Relaxed point defects in Cu4GeP8 (I41/a)

Each is one defect in a periodic cell, named by the atoms that it adds and removes. Nearby atoms may have rearranged, and its site needn't be the most stable one. Unless it was free, the lattice is the bulk crystal's, which may come from another functional.

Ge in place of one Cu atom (Cu23Ge7P48, charge +2, atomic moments summing to 0.6 μB), loosely relaxed in r2SCAN+rVV10:
78
Lattice="6.108 -6.108 -8.5457 -6.108 -6.108 -8.5457 6.108 6.108 -8.5457" pbc="T T T"
Ge 6.228 -5.503 -21.666
P 3.296 -7.274 -20.79
P 4.43 -4.006 -20.532
Cu 2.373 -2.853 -20.235
Cu 2.505 -9.046 -19.618
P 4.192 -5.834 -19.345
Ge 6.102 -3.02 -19.205
P 2.769 -4.93 -17.91
P 9.435 -1.181 -17.935
P 1.449 -8.052 -17.824
P 7.2 -4.511 -17.799
P 4.976 -1.604 -17.767
Cu 3.614 -3.182 -16.759
Cu 8.603 -2.939 -16.805
P 1.869 -6.38 -16.499
P 10.328 0.269 -16.498
Ge -0.027 -9.134 -16.409
P 1.453 -1.939 -16.356
Cu 6.224 -5.56 -16.017
Cu 6.015 -0.56 -16.015
Cu 0.125 -5.561 -15.333
Cu -0.131 -0.564 -15.32
P 3.326 -7.286 -15.083
P 8.881 1.178 -15.082
P 1.217 -10.548 -15.014
P 4.675 -4.179 -14.971
P 7.557 -1.963 -14.986
P -1.123 -7.734 -14.921
P 4.284 0.257 -14.824
Cu 2.519 -2.961 -14.584
Cu 2.526 -9.033 -13.885
P 4.251 -5.859 -13.656
P 7.968 -0.272 -13.681
P 1.134 -4.51 -13.562
P -1.154 -1.693 -13.562
Ge 6.133 -3.082 -13.541
P 4.676 1.945 -13.515
P 3.39 -1.229 -13.437
Cu -0.126 -6.676 -13.15
Cu 6.245 0.562 -12.488
P 2.802 -4.942 -12.24
P 1.439 -8.052 -12.118
P 7.237 -4.507 -12.083
Ge 0.029 -3.087 -12.108
P 5.039 -1.635 -12.088
P -1.868 -5.85 -11.981
P 2.047 -0.351 -11.934
Cu 3.62 2.939 -11.715
Cu 3.63 -3.187 -11.081
P 1.883 -6.369 -10.81
P -1.436 -4.166 -10.679
P 7.199 1.608 -10.682
P 5.003 4.496 -10.694
P 1.421 -1.958 -10.639
P -2.795 -7.265 -10.549
P 2.806 1.209 -10.522
Cu 6.233 -5.545 -10.298
Cu 5.984 -0.558 -10.299
Cu 0.127 -5.549 -9.653
Cu -0.146 -0.546 -9.675
P 4.662 -4.174 -9.274
Ge 6.103 3.06 -9.239
P -4.235 -6.362 -9.13
P 4.246 0.26 -9.117
Cu -2.48 -3.161 -8.904
Cu 2.521 -2.942 -8.888
P 1.116 -4.492 -7.869
P -1.117 -1.607 -7.863
P -3.23 -4.957 -7.76
P 4.674 1.935 -7.809
P 3.32 -1.181 -7.707
Ge -0.005 -3.056 -6.429
P 1.874 -0.25 -6.299
Cu 3.555 2.901 -6.071
Cu 3.552 -3.165 -5.361
P 1.437 -1.938 -5.008
P 2.793 1.166 -4.854
Cu -0.114 -0.574 -3.931

Ge in place of one Cu atom (Cu23Ge7P48, charge -2, atomic moments summing to 0.5 μB), loosely relaxed in r2SCAN+rVV10:
78
Lattice="6.108 -6.108 -8.5457 -6.108 -6.108 -8.5457 6.108 6.108 -8.5457" pbc="T T T"
P 7.386 -4.568 -23.462
Ge 5.403 -4.941 -21.987
P 3.422 -7.33 -20.884
P 4.161 -3.772 -20.172
P 4.71 -5.851 -19.933
Cu 2.475 -8.965 -19.636
Ge 6.08 -2.996 -19.186
P 2.892 -5.083 -17.88
P 9.434 -1.157 -17.899
P 1.452 -8.048 -17.76
P 7.226 -4.486 -17.808
P 4.973 -1.574 -17.731
Cu 3.579 -3.211 -16.774
Cu 8.589 -2.923 -16.801
P 10.39 0.259 -16.46
P 1.822 -6.347 -16.442
Ge 0.066 -9.208 -16.308
P 1.486 -1.932 -16.341
Cu 6.223 -5.554 -16.041
Cu 6.058 -0.545 -16.002
Cu 0.065 -5.6 -15.276
Cu -0.068 -0.584 -15.216
P 3.316 -7.293 -15.087
P 4.675 -4.173 -14.963
P 7.565 -1.974 -14.967
P 8.943 1.186 -15.033
P -1.13 -7.735 -14.917
P 4.307 0.261 -14.84
Cu 2.55 -2.932 -14.555
Cu 2.578 -9.06 -13.884
P 4.264 -5.877 -13.662
P -1.171 -1.923 -13.743
P 8.038 -0.292 -13.657
P 1.165 -4.522 -13.573
Ge 6.12 -3.069 -13.521
P 4.733 1.946 -13.531
P 3.369 -1.167 -13.407
Cu -0.149 -6.702 -13.103
Cu 6.34 0.617 -12.467
P 2.817 -4.965 -12.24
Ge 0.035 -3.089 -12.16
P 1.438 -8.086 -12.138
P 7.223 -4.493 -12.051
P 5.027 -1.626 -12.078
P -1.884 -5.853 -11.954
P 1.902 -0.249 -12.037
Cu 3.671 2.904 -11.7
Cu 8.231 3.331 -11.613
Cu 3.638 -3.203 -11.072
P 1.883 -6.398 -10.83
P -1.406 -4.157 -10.692
P 1.489 -1.954 -10.733
P 2.797 1.151 -10.576
P 5.014 4.479 -10.639
P -2.838 -7.242 -10.503
P 7.235 1.523 -10.543
Cu 6.244 -5.545 -10.281
Cu 5.998 -0.568 -10.3
Cu 0.12 -5.562 -9.674
Cu -0.066 -0.543 -9.715
P 4.702 -4.163 -9.225
Ge 6.127 3.032 -9.189
P -4.208 -6.317 -9.076
P 4.23 0.232 -9.14
Cu -2.46 -3.113 -8.961
Cu 2.52 -2.945 -8.899
P 1.144 -4.527 -7.896
P -1.126 -1.558 -7.912
P -3.153 -4.897 -7.778
P 4.645 1.891 -7.807
P 3.319 -1.197 -7.707
Ge -0.016 -3.068 -6.513
P 1.844 -0.287 -6.298
Cu 3.491 2.748 -6.084
Cu 3.575 -3.143 -5.238
P 1.395 -1.976 -5.044
P 2.74 1.1 -4.834
Cu -0.125 -0.62 -3.906

P in place of one Cu atom (Cu23Ge6P49, charge +2), relaxed in r2SCAN+rVV10:
78
Lattice="6.108 -6.108 -8.5457 -6.108 -6.108 -8.5457 6.108 6.108 -8.5457" pbc="T T T"
P 6.411 -5.547 -21.965
P 3.293 -7.279 -20.784
P 4.462 -3.968 -20.562
Cu 2.408 -2.853 -20.221
Cu 2.482 -9.025 -19.595
P 4.242 -5.815 -19.419
Ge 6.085 -3.005 -19.214
P 2.805 -4.933 -17.959
P 9.44 -1.182 -17.919
P 1.445 -8.056 -17.787
P 7.18 -4.514 -17.822
P 4.983 -1.588 -17.757
Cu 3.622 -3.187 -16.778
Cu 8.58 -2.952 -16.829
P 1.887 -6.353 -16.51
P 10.343 0.251 -16.458
Ge -0.037 -9.125 -16.361
P 1.437 -1.96 -16.345
Cu 6.225 -5.546 -16.023
Cu 6.021 -0.551 -16.008
Cu 0.124 -5.56 -15.342
Cu -0.26 -0.809 -15.228
P 3.364 -7.225 -15.096
P 8.89 1.182 -15.069
P 4.688 -4.153 -14.975
P 7.556 -1.965 -14.991
P 1.349 -10.348 -14.873
P -1.143 -7.7 -14.914
P 4.294 0.266 -14.819
Cu 2.529 -2.978 -14.6
Cu 2.639 -8.888 -13.818
P 4.285 -5.827 -13.657
P 7.975 -0.275 -13.681
P 1.143 -4.518 -13.555
P -1.283 -1.925 -13.573
Ge 6.136 -3.067 -13.536
P 3.4 -1.238 -13.467
P 4.686 1.952 -13.501
Cu -0.128 -6.647 -13.143
Cu 6.245 0.549 -12.483
P 2.819 -4.932 -12.235
P 1.444 -8.009 -12.094
P 7.22 -4.489 -12.06
Ge 0.008 -3.121 -12.1
P 5.034 -1.619 -12.092
P 2.005 -0.306 -12.062
P -1.89 -5.857 -11.965
Cu 3.644 2.944 -11.672
Cu 3.621 -3.156 -11.073
P 1.896 -6.341 -10.788
P -1.455 -4.186 -10.653
P 1.405 -1.908 -10.704
P 7.208 1.602 -10.696
P 5.015 4.509 -10.675
P 2.774 1.216 -10.556
P -2.81 -7.256 -10.509
Cu 6.226 -5.541 -10.289
Cu 5.988 -0.567 -10.287
Cu -0.144 -0.537 -9.682
Cu 0.124 -5.54 -9.639
P 4.672 -4.182 -9.244
P 4.216 0.24 -9.151
Ge 6.102 3.038 -9.244
P -4.263 -6.357 -9.089
Cu -2.5 -3.179 -8.882
Cu 2.506 -2.936 -8.897
P 1.124 -4.492 -7.863
P -1.111 -1.614 -7.885
P 4.654 1.902 -7.837
P -3.253 -4.954 -7.712
P 3.301 -1.18 -7.71
Ge -0.007 -3.058 -6.43
P 1.842 -0.279 -6.291
Cu 3.478 2.789 -6.109
Cu 3.568 -3.162 -5.365
P 1.431 -1.961 -4.999
P 2.747 1.116 -4.841
Cu -0.104 -0.575 -3.923

P in place of one Cu atom (Cu23Ge6P49, charge +4), loosely relaxed in r2SCAN+rVV10:
78
Lattice="6.108 -6.108 -8.5457 -6.108 -6.108 -8.5457 6.108 6.108 -8.5457" pbc="T T T"
P 6.374 -5.552 -21.949
P 3.246 -7.287 -20.768
P 4.672 -4.155 -20.725
Cu 2.377 -2.839 -20.241
Cu 2.457 -9.047 -19.56
P 4.243 -5.876 -19.387
Ge 6.146 -3.016 -19.239
P 2.807 -4.914 -17.965
P 9.453 -1.18 -17.933
P 1.434 -8.045 -17.777
P 7.188 -4.506 -17.806
P 4.986 -1.631 -17.784
Cu 3.639 -3.199 -16.774
Cu 8.597 -2.941 -16.823
P 1.899 -6.341 -16.512
P 10.331 0.264 -16.471
Ge -0.07 -9.102 -16.372
P 1.402 -1.958 -16.314
Cu 6.216 -5.534 -16.018
Cu 6.01 -0.569 -16.025
Cu 0.129 -5.551 -15.346
Cu -0.289 -0.78 -15.209
P 3.366 -7.228 -15.095
P 8.875 1.183 -15.082
P 4.672 -4.161 -14.968
P 7.546 -1.964 -14.991
P 1.319 -10.302 -14.86
P -1.159 -7.695 -14.902
P 4.285 0.267 -14.833
Cu 2.52 -2.991 -14.609
Cu 2.659 -8.901 -13.816
P 7.945 -0.271 -13.689
P 4.287 -5.833 -13.645
P 1.138 -4.519 -13.543
Ge 6.108 -3.056 -13.548
P -1.293 -1.881 -13.507
P 3.361 -1.222 -13.493
P 4.698 1.952 -13.514
Cu -0.128 -6.633 -13.147
Cu 6.221 0.54 -12.474
P 2.825 -4.92 -12.228
P 1.461 -7.99 -12.116
P 7.225 -4.477 -12.086
Ge 0.018 -3.136 -12.063
P 5.001 -1.595 -12.108
P 1.968 -0.298 -12.032
P -1.879 -5.849 -11.948
Cu 3.672 2.94 -11.685
Cu 3.607 -3.128 -11.063
P 1.908 -6.337 -10.788
P 1.421 -1.917 -10.683
P 7.223 1.61 -10.715
P 5.028 4.511 -10.687
P -1.455 -4.185 -10.624
P -2.805 -7.271 -10.521
P 2.779 1.242 -10.54
Cu 6.243 -5.525 -10.29
Cu 5.976 -0.587 -10.286
Cu 0.125 -5.562 -9.651
Cu -0.125 -0.553 -9.66
P 4.671 -4.175 -9.262
Ge 6.105 3.041 -9.257
P -4.283 -6.376 -9.08
P 4.219 0.233 -9.147
Cu -2.521 -3.186 -8.858
Cu 2.502 -2.944 -8.88
P 1.11 -4.503 -7.875
P -1.113 -1.625 -7.874
P 4.654 1.907 -7.853
P -3.289 -4.97 -7.692
P 3.292 -1.175 -7.709
Ge 0.009 -3.062 -6.438
P 1.856 -0.233 -6.304
Cu 3.51 2.828 -6.116
Cu 3.565 -3.176 -5.331
P 1.473 -1.951 -5.027
P 2.775 1.15 -4.83
Cu -0.084 -0.578 -3.921

P in place of one Cu atom (Cu23Ge6P49, charge -2), loosely relaxed in r2SCAN+rVV10:
78
Lattice="6.108 -6.108 -8.5457 -6.108 -6.108 -8.5457 6.108 6.108 -8.5457" pbc="T T T"
P 6.365 -5.47 -21.23
P 3.463 -7.31 -20.899
P 4.285 -3.887 -20.417
Cu 2.29 -2.89 -20.187
P 4.796 -5.898 -19.788
Cu 2.51 -8.964 -19.663
Ge 6.043 -3.034 -19.231
P 2.89 -5.014 -17.953
P 9.441 -1.15 -17.887
P 1.465 -7.985 -17.845
P 7.2 -4.476 -17.783
P 4.956 -1.593 -17.765
Cu 3.554 -3.188 -16.768
Cu 8.554 -2.898 -16.801
P 1.852 -6.314 -16.502
Ge 0.049 -9.127 -16.433
P 10.399 0.275 -16.444
P 1.442 -1.879 -16.316
Cu 6.224 -5.539 -15.992
Cu 5.982 -0.561 -16
Cu 0.106 -5.595 -15.297
P 1.225 -10.577 -15.075
P 3.283 -7.275 -15.084
Cu -0.046 -0.427 -15.099
P 8.898 1.181 -15.077
P 4.656 -4.158 -14.964
P 7.525 -1.945 -14.966
P -1.117 -7.746 -14.946
P 4.231 0.268 -14.848
Cu 2.51 -2.94 -14.568
Cu 2.5 -9.042 -13.904
P -1.222 -1.924 -13.803
P 4.236 -5.858 -13.664
P 8.033 -0.27 -13.654
P 1.148 -4.534 -13.572
Ge 6.098 -3.056 -13.512
P 4.662 1.926 -13.512
P 3.342 -1.196 -13.409
Cu -0.161 -6.708 -13.123
Cu 6.323 0.647 -12.485
P 2.794 -4.961 -12.233
Ge -0.023 -3.1 -12.203
P 1.426 -8.069 -12.115
P 5.005 -1.621 -12.06
P -1.911 -5.874 -11.973
P 7.209 -4.472 -12.044
P 1.934 -0.376 -11.916
Cu 3.599 2.91 -11.706
Cu 3.611 -3.204 -11.071
P 1.872 -6.389 -10.807
P -1.426 -4.179 -10.709
P 1.419 -2.047 -10.672
P 4.984 4.469 -10.658
P 7.208 1.57 -10.554
P -2.847 -7.284 -10.524
P 2.785 1.158 -10.513
Cu 6.217 -5.553 -10.306
Cu 5.982 -0.507 -10.321
Cu 0.113 -5.562 -9.653
Cu -0.052 -0.633 -9.568
P 4.672 -4.168 -9.253
Ge 6.104 3.059 -9.17
P -4.234 -6.333 -9.119
P 4.235 0.265 -9.109
Cu -2.455 -3.103 -8.976
Cu 2.506 -2.943 -8.868
P 1.111 -4.507 -7.858
P -3.222 -4.875 -7.821
P -1.142 -1.595 -7.847
P 4.664 1.904 -7.761
P 3.312 -1.183 -7.698
Ge -0.038 -3.074 -6.43
P 1.824 -0.32 -6.265
Cu 3.423 2.746 -6.091
Cu 3.626 -3.2 -5.351
P 1.385 -1.995 -4.971
P 2.708 1.096 -4.837
Cu -0.169 -0.611 -3.925

P in place of one Cu atom (Cu23Ge6P49, charge -4), loosely relaxed in r2SCAN+rVV10:
78
Lattice="6.108 -6.108 -8.5457 -6.108 -6.108 -8.5457 6.108 6.108 -8.5457" pbc="T T T"
P 6.386 -5.504 -21.285
P 3.477 -7.337 -20.905
P 4.243 -3.914 -20.419
Cu 2.269 -2.896 -20.201
P 4.83 -5.92 -19.84
Cu 2.48 -8.942 -19.663
Ge 6.029 -3.036 -19.314
P 2.884 -5.004 -17.943
P 9.258 -0.904 -17.863
P 1.452 -7.964 -17.834
P 7.183 -4.44 -17.822
P 4.958 -1.602 -17.807
Cu 8.484 -2.797 -16.881
Cu 3.54 -3.163 -16.777
P 1.859 -6.304 -16.486
Ge 0.085 -9.13 -16.38
P 1.441 -1.862 -16.32
P 10.594 0.258 -16.181
Cu 6.241 -5.495 -16.009
Cu 6.022 -0.58 -16.037
Cu 0.098 -5.58 -15.312
P 1.386 -10.518 -15.053
P 3.341 -7.251 -15.111
P -1.14 -7.718 -14.96
P 4.666 -4.124 -14.968
P 9.001 1.187 -15.042
P 7.542 -1.927 -14.937
Cu 0.103 -0.39 -14.894
P 4.285 0.26 -14.856
Cu 2.509 -2.908 -14.575
Cu 2.649 -9.015 -13.907
P -1.224 -1.989 -13.803
P 4.238 -5.835 -13.68
P 1.147 -4.493 -13.611
P 8.075 -0.239 -13.635
P 4.728 1.949 -13.558
Ge 6.094 -3.023 -13.491
P 3.343 -1.175 -13.405
Cu -0.276 -6.66 -13.159
Cu 6.39 0.743 -12.474
P 1.264 -8.121 -12.368
P 2.738 -5.038 -12.248
Ge -0.022 -3.118 -12.184
P -1.969 -5.844 -11.975
P 7.182 -4.448 -12.024
P 4.961 -1.649 -12.01
P 1.934 -0.393 -11.88
Cu 3.69 2.904 -11.7
Cu 3.661 -3.342 -11.067
P 1.783 -6.545 -10.973
P -1.43 -4.187 -10.696
P 1.43 -2.068 -10.633
P 4.851 4.556 -10.568
P -2.878 -7.282 -10.535
P 2.781 1.2 -10.536
P 7.176 1.613 -10.493
Cu 6.169 -5.58 -10.333
Cu 5.974 -0.472 -10.341
Cu 0.084 -5.619 -9.741
Cu -0.035 -0.591 -9.589
Ge 6.028 3.133 -9.156
P -4.259 -6.322 -9.131
P 4.714 -4.233 -9.111
P 4.208 0.281 -9.124
Cu -2.452 -3.063 -9.003
Cu 2.591 -3.015 -8.879
P 1.196 -4.626 -7.952
P -1.102 -1.592 -7.886
P -3.145 -4.875 -7.85
P 4.641 1.906 -7.758
P 3.288 -1.191 -7.73
Ge 0.049 -3.13 -6.542
P 1.81 -0.317 -6.28
Cu 3.349 2.768 -6.148
Cu 3.626 -3.156 -5.341
P 1.358 -1.999 -4.995
P 2.664 1.117 -4.841
Cu -0.251 -0.714 -3.924

P in place of one Cu atom (Cu23Ge6P49, charge +3, atomic moments summing to 0.6 μB), relaxed in r2SCAN+rVV10:
78
Lattice="6.108 -6.108 -8.5457 -6.108 -6.108 -8.5457 6.108 6.108 -8.5457" pbc="T T T"
P 6.414 -5.567 -21.934
P 3.27 -7.265 -20.771
P 4.469 -4.002 -20.581
Cu 2.393 -2.841 -20.228
Cu 2.475 -9.026 -19.582
P 4.23 -5.827 -19.389
Ge 6.1 -3.008 -19.222
P 2.791 -4.929 -17.944
P 9.445 -1.182 -17.929
P 1.436 -8.06 -17.779
P 7.18 -4.51 -17.819
P 4.983 -1.604 -17.763
Cu 3.621 -3.188 -16.774
Cu 8.588 -2.949 -16.83
P 1.884 -6.358 -16.505
P 10.337 0.252 -16.463
Ge -0.052 -9.128 -16.361
P 1.425 -1.965 -16.334
Cu 6.222 -5.544 -16.023
Cu 6.026 -0.556 -16.019
Cu 0.121 -5.558 -15.346
Cu -0.256 -0.783 -15.214
P 3.359 -7.238 -15.094
P 8.883 1.183 -15.076
P 4.681 -4.163 -14.975
P 7.555 -1.967 -14.992
P 1.332 -10.373 -14.873
P -1.149 -7.702 -14.91
P 4.299 0.262 -14.825
Cu 2.527 -2.988 -14.601
Cu 2.633 -8.915 -13.823
P 4.283 -5.836 -13.654
P 7.96 -0.272 -13.689
P 1.139 -4.52 -13.553
Ge 6.127 -3.07 -13.544
P -1.276 -1.875 -13.532
P 3.4 -1.242 -13.479
P 4.692 1.951 -13.509
Cu -0.126 -6.644 -13.148
Cu 6.235 0.544 -12.481
P 2.819 -4.933 -12.234
P 1.445 -8.01 -12.104
P 7.233 -4.483 -12.073
Ge 0.024 -3.124 -12.083
P 5.03 -1.619 -12.096
P 2.003 -0.318 -12.064
P -1.877 -5.849 -11.959
Cu 3.652 2.947 -11.683
Cu 3.621 -3.154 -11.073
P 1.896 -6.345 -10.792
P 1.418 -1.909 -10.693
P 7.21 1.604 -10.703
P 5.02 4.51 -10.684
P -1.45 -4.176 -10.646
P 2.771 1.231 -10.556
P -2.806 -7.255 -10.514
Cu 6.236 -5.533 -10.289
Cu 5.986 -0.575 -10.287
Cu -0.138 -0.541 -9.678
Cu 0.125 -5.545 -9.647
P 4.67 -4.184 -9.251
Ge 6.102 3.041 -9.253
P 4.215 0.239 -9.155
P -4.272 -6.368 -9.086
Cu -2.508 -3.184 -8.874
Cu 2.509 -2.941 -8.892
P 1.118 -4.492 -7.87
P -1.114 -1.617 -7.882
P 4.653 1.906 -7.848
P -3.257 -4.97 -7.711
P 3.299 -1.176 -7.713
Ge -0.001 -3.056 -6.434
P 1.856 -0.248 -6.301
Cu 3.507 2.827 -6.114
Cu 3.551 -3.16 -5.358
P 1.45 -1.946 -5.015
P 2.773 1.142 -4.838
Cu -0.093 -0.57 -3.921

P in place of one Cu atom (Cu23Ge6P49, charge +1, atomic moments summing to 0.6 μB), relaxed in r2SCAN+rVV10:
78
Lattice="6.108 -6.108 -8.5457 -6.108 -6.108 -8.5457 6.108 6.108 -8.5457" pbc="T T T"
P 6.509 -5.532 -21.99
P 3.3 -7.303 -20.801
P 4.404 -3.955 -20.535
Cu 2.385 -2.851 -20.197
Cu 2.477 -9.027 -19.59
P 4.237 -5.814 -19.438
Ge 6.073 -3.012 -19.246
P 2.803 -4.947 -17.963
P 9.448 -1.175 -17.903
P 1.447 -8.062 -17.772
P 7.179 -4.514 -17.845
P 4.979 -1.593 -17.772
Cu 3.619 -3.192 -16.783
Cu 8.564 -2.947 -16.84
P 1.888 -6.353 -16.503
P 10.367 0.248 -16.438
Ge -0.025 -9.136 -16.332
P 1.433 -1.961 -16.336
Cu 6.238 -5.542 -16.03
Cu 6.009 -0.56 -16.017
Cu 0.12 -5.568 -15.339
Cu -0.24 -0.809 -15.198
P 3.394 -7.201 -15.104
P 8.896 1.177 -15.065
P 4.703 -4.139 -14.981
P 7.546 -1.961 -14.994
P -1.153 -7.702 -14.908
P 1.409 -10.29 -14.83
P 4.289 0.266 -14.827
Cu 2.53 -2.982 -14.6
Cu 2.703 -8.839 -13.813
P 4.293 -5.806 -13.664
P 7.98 -0.279 -13.675
P 1.14 -4.523 -13.555
P -1.321 -1.963 -13.623
Ge 6.139 -3.061 -13.53
P 3.408 -1.243 -13.468
P 4.698 1.948 -13.507
Cu -0.136 -6.65 -13.133
Cu 6.249 0.548 -12.481
P 2.816 -4.931 -12.236
P 1.452 -8.007 -12.108
P 7.211 -4.494 -12.053
Ge -0.021 -3.112 -12.134
P 5.039 -1.62 -12.087
P 2.013 -0.285 -12.101
P -1.902 -5.861 -11.963
Cu 3.669 2.937 -11.662
Cu 3.618 -3.154 -11.073
P 1.901 -6.348 -10.787
P -1.45 -4.185 -10.659
P 1.394 -1.895 -10.746
P 7.192 1.593 -10.68
P 5.019 4.511 -10.66
P 2.784 1.209 -10.565
P -2.832 -7.245 -10.499
Cu 6.221 -5.537 -10.282
Cu 5.992 -0.569 -10.28
Cu -0.143 -0.531 -9.696
Cu 0.123 -5.547 -9.647
P 4.675 -4.178 -9.227
Ge 6.1 3.034 -9.227
P -4.274 -6.349 -9.067
P 4.213 0.24 -9.144
Cu -2.492 -3.175 -8.886
Cu 2.492 -2.934 -8.908
P 1.128 -4.503 -7.866
P -1.095 -1.61 -7.9
P 4.644 1.899 -7.822
P -3.252 -4.942 -7.71
P 3.292 -1.184 -7.707
Ge -0.004 -3.065 -6.44
P 1.829 -0.296 -6.278
Cu 3.428 2.753 -6.115
Cu 3.557 -3.163 -5.36
P 1.409 -1.973 -4.987
P 2.726 1.1 -4.839
Cu -0.121 -0.574 -3.919

P in place of one Cu atom (Cu23Ge6P49, charge -1, atomic moments summing to 0.6 μB), loosely relaxed in r2SCAN+rVV10:
78
Lattice="6.108 -6.108 -8.5457 -6.108 -6.108 -8.5457 6.108 6.108 -8.5457" pbc="T T T"
P 6.283 -5.441 -21.295
P 3.446 -7.31 -20.89
P 4.307 -3.86 -20.436
Cu 2.289 -2.877 -20.185
P 4.696 -5.883 -19.761
Cu 2.497 -8.964 -19.656
Ge 6.045 -3.004 -19.211
P 2.886 -5.027 -17.946
P 9.454 -1.161 -17.882
P 1.459 -8.002 -17.827
P 7.183 -4.487 -17.796
P 4.951 -1.587 -17.746
Cu 3.556 -3.193 -16.774
Cu 8.558 -2.916 -16.812
P 1.848 -6.323 -16.494
Ge 0.038 -9.144 -16.415
P 10.396 0.276 -16.432
P 1.421 -1.886 -16.301
Cu 6.216 -5.547 -16.004
Cu 6.004 -0.557 -15.996
Cu 0.085 -5.6 -15.303
P 3.291 -7.276 -15.082
P 8.896 1.186 -15.072
P 1.258 -10.572 -15.044
P 4.658 -4.163 -14.966
P 7.542 -1.957 -14.964
Cu -0.035 -0.391 -14.975
P -1.119 -7.739 -14.948
P 4.252 0.269 -14.844
Cu 2.514 -2.952 -14.574
Cu 2.518 -9.034 -13.889
P -1.215 -1.934 -13.775
P 4.245 -5.86 -13.662
P 8.026 -0.272 -13.655
P 1.148 -4.543 -13.571
Ge 6.104 -3.063 -13.52
P 4.673 1.932 -13.512
P 3.353 -1.202 -13.429
Cu -0.154 -6.703 -13.119
Cu 6.315 0.633 -12.483
P 2.802 -4.958 -12.235
Ge -0.006 -3.11 -12.187
P 1.437 -8.06 -12.102
P 5.009 -1.62 -12.072
P -1.912 -5.876 -11.969
P 7.213 -4.476 -12.049
P 1.946 -0.365 -11.952
Cu 3.612 2.921 -11.705
Cu 3.619 -3.198 -11.075
P 1.888 -6.38 -10.797
P -1.427 -4.18 -10.705
P 1.428 -2.024 -10.685
P 4.997 4.472 -10.658
P 7.218 1.562 -10.569
P -2.849 -7.281 -10.512
P 2.767 1.176 -10.538
Cu 6.22 -5.552 -10.303
Cu 5.984 -0.523 -10.32
Cu 0.116 -5.561 -9.655
Cu -0.057 -0.618 -9.599
P 4.676 -4.176 -9.249
Ge 6.108 3.047 -9.183
P -4.244 -6.34 -9.108
P 4.215 0.242 -9.139
Cu -2.462 -3.113 -8.972
Cu 2.507 -2.954 -8.88
P 1.114 -4.509 -7.859
P -1.143 -1.598 -7.859
P -3.213 -4.894 -7.817
P 4.644 1.889 -7.8
P 3.306 -1.196 -7.704
Ge -0.033 -3.07 -6.437
P 1.827 -0.311 -6.276
Cu 3.447 2.744 -6.105
Cu 3.606 -3.178 -5.356
P 1.392 -1.987 -4.984
P 2.717 1.099 -4.84
Cu -0.154 -0.61 -3.925

P in place of one Ge atom (Cu24Ge5P49, charge -1), loosely relaxed in r2SCAN+rVV10:
78
Lattice="6.108 -6.108 -8.5457 -6.108 -6.108 -8.5457 6.108 6.108 -8.5457" pbc="T T T"
Cu 6.253 -5.59 -21.676
P 3.309 -7.29 -20.789
P 4.683 -4.181 -20.676
Cu 2.523 -2.93 -20.296
Cu 2.444 -8.975 -19.594
P 4.223 -5.852 -19.362
Ge 6.107 -3.061 -19.23
P 2.78 -4.948 -17.933
P 9.427 -1.153 -17.912
P 7.234 -4.49 -17.779
P 4.983 -1.617 -17.793
P 1.339 -8.182 -17.722
Cu 3.6 -3.191 -16.78
Cu 8.616 -2.921 -16.762
P 1.826 -6.438 -16.586
P 10.33 0.302 -16.471
P 1.438 -1.929 -16.371
Cu 6.232 -5.553 -16.008
Cu 5.962 -0.57 -16.004
P -0.487 -9.545 -15.887
Cu 0.15 -5.56 -15.344
Cu -0.123 -0.569 -15.339
P 3.283 -7.276 -15.108
P 8.835 1.188 -15.082
P -1.064 -7.623 -14.965
P 4.659 -4.167 -14.977
P 7.537 -1.952 -14.971
P 1.118 -10.624 -14.907
P 4.205 0.27 -14.835
Cu 2.513 -2.917 -14.594
Cu 2.505 -9.04 -13.915
P 4.22 -5.85 -13.671
P 7.962 -0.274 -13.663
P 1.137 -4.477 -13.575
P -1.116 -1.616 -13.555
Ge 6.103 -3.068 -13.534
P 4.67 1.939 -13.517
P 3.322 -1.18 -13.402
Cu -0.119 -6.669 -13.12
Cu 6.225 0.543 -12.462
P 2.79 -4.932 -12.23
P 1.448 -8.058 -12.115
P 7.23 -4.487 -12.085
Ge 0.005 -3.058 -12.113
P 4.999 -1.612 -12.092
P -1.874 -5.828 -11.973
P 1.89 -0.269 -11.962
Cu 3.618 2.942 -11.73
Cu 3.635 -3.188 -11.058
P 1.878 -6.376 -10.804
P -1.447 -4.148 -10.665
P 1.444 -1.949 -10.655
P 7.238 1.626 -10.719
P 4.992 4.514 -10.69
P -2.792 -7.28 -10.565
P 2.801 1.186 -10.548
Cu 6.224 -5.534 -10.304
Cu 6 -0.625 -10.269
Cu 0.11 -5.551 -9.654
Cu -0.137 -0.573 -9.649
Ge 6.116 3.054 -9.268
P 4.724 -4.13 -9.244
P -4.233 -6.353 -9.133
P 4.244 0.258 -9.127
Cu -2.539 -3.129 -8.9
Cu 2.519 -2.933 -8.871
P 1.077 -4.495 -7.875
P -1.133 -1.604 -7.852
P 4.688 1.938 -7.812
P -3.312 -4.882 -7.722
P 3.33 -1.181 -7.696
Ge -0.012 -3.042 -6.414
P 1.87 -0.268 -6.278
Cu 3.607 2.925 -6.033
Cu 3.665 -3.189 -5.39
P 1.432 -1.94 -4.966
P 2.787 1.179 -4.86
Cu -0.14 -0.554 -3.947
